Relaxed structures: SrAg2S2

A uniaxial stress strained SrAg2S2 along [110]. Positive strain is tensile. Indices refer to the conventional cell of the ordered crystal (I41/amd). The atoms and the rest of the lattice relaxed, so that the only stress is the imposed one.

SrAg2S2 (I41/amd), -2% uniaxial strain along [110], relaxed in HSE06:
{"group": "Fddd", "origin": 2, "cell": {"a": 8.536, "b": 8.784, "c": 12.851}, "sites": [["Ag", "16d", 0, 0, 0.5], ["S", "16g", 0.125, 0.125, 0.3573], ["Sr", "8a", 0.125, 0.125, 0.125]]}

SrAg2S2 (I41/amd), -2% uniaxial strain along [110], relaxed in PBEsol:
{"group": "Fddd", "origin": 2, "cell": {"a": 8.327, "b": 8.585, "c": 12.712}, "sites": [["Ag", "16d", 0, 0, 0.5], ["S", "16g", 0.125, 0.125, 0.3563], ["Sr", "8a", 0.125, 0.125, 0.125]]}

SrAg2S2 (I41/amd), -2% uniaxial strain along [110], relaxed in r2SCAN:
{"group": "Fddd", "origin": 2, "cell": {"a": 8.454, "b": 8.712, "c": 12.87}, "sites": [["Ag", "16d", 0, 0, 0.5], ["S", "16g", 0.125, 0.125, 0.3565], ["Sr", "8a", 0.125, 0.125, 0.125]]}

SrAg2S2 (I41/amd), -1% uniaxial strain along [110], relaxed in HSE06:
{"group": "Fddd", "origin": 2, "cell": {"a": 8.623, "b": 8.746, "c": 12.831}, "sites": [["Ag", "16d", 0, 0, 0.5], ["S", "16g", 0.125, 0.125, 0.3574], ["Sr", "8a", 0.125, 0.125, 0.125]]}

SrAg2S2 (I41/amd), -1% uniaxial strain along [110], relaxed in PBEsol:
{"group": "Fddd", "origin": 2, "cell": {"a": 8.412, "b": 8.54, "c": 12.696}, "sites": [["Ag", "16d", 0, 0, 0.5], ["S", "16g", 0.125, 0.125, 0.3565], ["Sr", "8a", 0.125, 0.125, 0.125]]}

SrAg2S2 (I41/amd), -1% uniaxial strain along [110], relaxed in r2SCAN:
{"group": "Fddd", "origin": 2, "cell": {"a": 8.541, "b": 8.669, "c": 12.853}, "sites": [["Ag", "16d", 0, 0, 0.5], ["S", "16g", 0.125, 0.125, 0.3567], ["Sr", "8a", 0.125, 0.125, 0.125]]}

SrAg2S2 (I41/amd), +1% uniaxial strain along [110], relaxed in HSE06:
{"group": "Fddd", "origin": 2, "cell": {"a": 8.675, "b": 8.797, "c": 12.79}, "sites": [["Ag", "16c", 0, 0, 0], ["S", "16g", 0.125, 0.125, 0.3922], ["Sr", "8b", 0.125, 0.125, 0.625]]}

SrAg2S2 (I41/amd), +1% uniaxial strain along [110], relaxed in PBEsol:
{"group": "Fddd", "origin": 2, "cell": {"a": 8.454, "b": 8.581, "c": 12.664}, "sites": [["Ag", "16c", 0, 0, 0], ["S", "16g", 0.125, 0.125, 0.3932], ["Sr", "8b", 0.125, 0.125, 0.625]]}

SrAg2S2 (I41/amd), +1% uniaxial strain along [110], relaxed in r2SCAN:
{"group": "Fddd", "origin": 2, "cell": {"a": 8.587, "b": 8.713, "c": 12.817}, "sites": [["Ag", "16c", 0, 0, 0], ["S", "16g", 0.125, 0.125, 0.393], ["Sr", "8b", 0.125, 0.125, 0.625]]}

SrAg2S2 (I41/amd), +2% uniaxial strain along [110], relaxed in HSE06:
{"group": "Fddd", "origin": 2, "cell": {"a": 8.642, "b": 8.884, "c": 12.768}, "sites": [["Ag", "16c", 0, 0, 0], ["S", "16g", 0.125, 0.125, 0.392], ["Sr", "8b", 0.125, 0.125, 0.625]]}

SrAg2S2 (I41/amd), +2% uniaxial strain along [110], relaxed in PBEsol:
{"group": "Fddd", "origin": 2, "cell": {"a": 8.413, "b": 8.666, "c": 12.647}, "sites": [["Ag", "16c", 0, 0, 0], ["S", "16g", 0.125, 0.125, 0.393], ["Sr", "8b", 0.125, 0.125, 0.625]]}

SrAg2S2 (I41/amd), +2% uniaxial strain along [110], relaxed in r2SCAN:
{"group": "Fddd", "origin": 2, "cell": {"a": 8.548, "b": 8.799, "c": 12.798}, "sites": [["Ag", "16c", 0, 0, 0], ["S", "16g", 0.125, 0.125, 0.3928], ["Sr", "8b", 0.125, 0.125, 0.625]]}

SrAg2S2 (I41/amd), +2% uniaxial strain along [110], other dimensions held, relaxed in HSE06:
{"group": "Fddd", "origin": 2, "cell": {"a": 8.71, "b": 8.884, "c": 12.811}, "sites": [["Ag", "16c", 0, 0, 0], ["S", "16g", 0.125, 0.125, 0.3915], ["Sr", "8b", 0.125, 0.125, 0.625]]}

SrAg2S2 (I41/amd), +2% uniaxial strain along [110], other dimensions held, relaxed in PBEsol:
{"group": "Fddd", "origin": 2, "cell": {"a": 8.497, "b": 8.666, "c": 12.681}, "sites": [["Ag", "16c", 0, 0, 0], ["S", "16g", 0.125, 0.125, 0.3923], ["Sr", "8b", 0.125, 0.125, 0.625]]}

SrAg2S2 (I41/amd), +2% uniaxial strain along [110], other dimensions held, relaxed in r2SCAN:
{"group": "Fddd", "origin": 2, "cell": {"a": 8.627, "b": 8.799, "c": 12.836}, "sites": [["Ag", "16c", 0, 0, 0], ["S", "16g", 0.125, 0.125, 0.3922], ["Sr", "8b", 0.125, 0.125, 0.625]]}
